Relaxed structures: Pnma Rb2ZnCl4(001) on Pm-3m SrTiO3(110)

1 cell of Rb2ZnCl4(001) on 3 of SrTiO3(110), with [010] along [1-11]; the film is strained by +3.7% and −4.8% in the plane and +0.8% along its normal. The learned potential PET-MAD placed the film on the substrate, for up to three pairs of terminations. DFT then relaxed up to 6 Å on each side of the interface, with the rest of the substrate held and the rest of the film rigid, and the same atoms of each slab alone.

The interface (24 Cl, 63 O, 12 Rb, 21 Sr, 21 Ti and 6 Zn atoms), relaxed in r2SCAN+rVV10:
147
Lattice="3.902 5.5182 0 -7.804 5.5182 0 0 0 50.4" pbc="T T F"
O -5.85 4.438 6.723
O -1.948 4.438 6.723
O 1.954 4.438 6.723
O 0.002 2.602 7.629
O -3.9 8.12 7.629
O 0.002 8.12 7.629
Sr 0.002 0.075 7.805
Ti -1.95 3.034 7.752
Ti 1.952 3.034 7.752
Sr -3.901 5.593 7.805
Sr 0.001 5.593 7.805
Ti -1.95 8.552 7.752
O -5.852 6.721 9.042
O -1.95 6.721 9.042
O 1.952 6.721 9.042
O -1.952 3.964 9.302
O 1.951 3.964 9.302
O -1.952 9.482 9.302
O -3.902 5.501 10.537
O 0 5.502 10.537
Ti -5.851 5.583 10.529
Ti -1.949 5.583 10.529
Ti 1.953 5.583 10.529
O -3.902 11.02 10.537
Sr -3.901 2.793 10.575
Sr 0.001 2.793 10.575
Sr -3.901 8.312 10.575
O -1.951 1.38 11.922
O -5.853 4.139 11.922
O -1.951 4.139 11.922
O 1.951 4.139 11.922
O -5.853 6.898 11.922
O -1.951 6.898 11.922
Sr 0 0 13.301
O -3.902 2.759 13.301
Ti -1.951 2.759 13.301
O 0 2.759 13.301
Ti 1.951 2.759 13.301
Sr -3.902 5.518 13.301
Sr 0 5.518 13.301
O -3.902 8.277 13.301
Ti -1.951 8.277 13.301
O -1.951 1.38 14.681
O -5.853 4.139 14.681
O -1.951 4.139 14.681
O 1.951 4.139 14.681
O -5.853 6.898 14.681
O -1.951 6.898 14.681
O 0 0 16.061
Sr -3.902 2.759 16.061
Sr 0 2.759 16.061
Ti -5.853 5.518 16.061
O -3.902 5.518 16.061
Ti -1.951 5.518 16.061
O 0 5.518 16.061
Ti 1.951 5.518 16.061
Sr -3.902 8.277 16.061
O -1.951 1.38 17.44
O -5.853 4.139 17.44
O -1.951 4.139 17.44
O 1.951 4.139 17.44
O -5.853 6.898 17.44
O -1.951 6.898 17.44
Sr 0 0 18.82
O -3.902 2.759 18.82
Ti -1.951 2.759 18.82
O 0 2.759 18.82
Ti 1.951 2.759 18.82
Sr -3.902 5.518 18.82
Sr 0 5.518 18.82
O -3.902 8.277 18.82
Ti -1.951 8.277 18.82
O -5.841 4.157 20.127
O 1.944 4.157 20.133
O -1.955 4.157 20.152
O -1.94 1.4 20.267
O -5.864 6.918 20.269
O -1.952 6.92 20.255
Sr -0.008 2.734 21.542
Sr -3.886 2.761 21.513
Ti -5.868 5.545 21.604
O -3.897 5.49 21.581
O -0.006 5.5 21.58
Ti 1.965 5.531 21.608
Ti -1.958 5.555 21.563
Sr -3.914 8.292 21.552
O -3.9 10.943 21.576
O -1.881 9.416 22.747
O -1.94 3.931 22.813
O 1.87 3.894 22.769
O -5.88 6.648 23.121
O 1.995 6.638 23.121
O -1.967 6.666 23.102
Sr -0.034 5.534 24.227
Ti -1.961 2.923 24.319
Ti 1.935 2.96 24.343
Sr -3.892 5.603 24.276
O -3.902 8.216 24.307
Ti -1.928 8.444 24.277
O 0.023 8.034 24.394
O -0.021 2.567 24.472
Sr -7.774 5.535 24.542
O -5.751 4.299 25.353
O 1.87 4.393 25.364
O -1.976 4.254 25.476
Cl -5.692 7.009 26.641
Cl -2.096 6.883 26.941
Rb 0.204 3.919 27.522
Rb -4.181 4.081 27.509
Cl 1.62 7.034 27.544
Zn -3.941 7.896 27.792
Cl -3.83 10.084 27.918
Zn -2.158 1.564 29.772
Cl -4.265 7.044 29.927
Cl -0.237 2.454 30.536
Cl -3.875 2.883 30.594
Rb -6.737 4.847 30.809
Cl 1.559 5.168 30.923
Rb -1.73 5.489 31.118
Rb 1.961 2.772 33.021
Cl -4.407 5.27 33.282
Cl -2.532 7.941 33.284
Cl -0.229 0.184 34.15
Cl -0.617 4.592 34.084
Rb -3.048 2.171 34.207
Zn -6.2 4.403 34.306
Zn 0.084 4.096 36.194
Rb -3.072 6.328 36.294
Cl 1.917 2.799 36.353
Cl -5.499 3.908 36.416
Cl -1.71 3.23 37.217
Cl 0.316 6.078 37.215
Rb -0.272 0.211 37.48
Rb -4.24 3.019 39.378
Cl -5.672 6.047 39.744
Cl -3.677 8.882 39.741
Cl -1.706 1.219 40.294
Rb 0.729 3.645 40.293
Cl -2.027 5.599 40.343
Zn -3.848 6.884 40.765
Zn -2.239 1.608 42.484
Rb -7.009 4.978 42.605
Cl -4.088 2.91 42.747
Cl -4.261 7.174 42.965
Cl -0.379 2.466 43.374
Cl 1.483 5.099 43.4
Rb -1.701 5.372 43.61

The strained slab of Pnma Rb2ZnCl4(001) alone (24 Cl, 12 Rb and 6 Zn atoms), relaxed in r2SCAN+rVV10:
42
Lattice="3.902 5.5182 0 -7.804 5.5182 0 0 0 30.24" pbc="T T F"
Cl -5.277 6.55 6.521
Rb -4.257 3.523 7.096
Cl -1.849 1.484 7.665
Cl -3.432 9.397 7.739
Cl -1.885 5.869 7.881
Rb 0.962 3.571 8.01
Zn -3.745 7.186 8.019
Zn -2.246 1.656 9.867
Cl -4.602 7.107 10.158
Cl -4.041 2.948 10.396
Rb -2.969 10.306 10.773
Cl -0.434 2.473 10.924
Cl 1.445 5.17 10.881
Rb -1.903 5.527 11.19
Rb 1.9 2.817 13.129
Cl -4.467 5.315 13.391
Cl -2.592 7.986 13.393
Cl -0.677 4.637 14.193
Cl -0.289 0.229 14.259
Rb -3.108 2.216 14.316
Zn -6.26 4.448 14.415
Zn 0.024 4.141 16.303
Rb -3.132 6.373 16.403
Cl 1.857 2.845 16.462
Cl -5.559 3.953 16.525
Cl -1.77 3.275 17.326
Cl 0.256 6.123 17.324
Rb -0.332 0.256 17.589
Rb -4.301 3.064 19.487
Cl -3.737 8.927 19.85
Cl -5.732 6.092 19.853
Cl -1.766 1.264 20.403
Rb 0.669 3.69 20.402
Cl -2.088 5.644 20.452
Zn -3.908 6.929 20.874
Zn -2.299 1.653 22.593
Rb -7.069 5.023 22.714
Cl -4.148 2.955 22.856
Cl -4.321 7.219 23.074
Cl -0.439 2.511 23.482
Cl 1.423 5.144 23.509
Rb -1.761 5.417 23.719
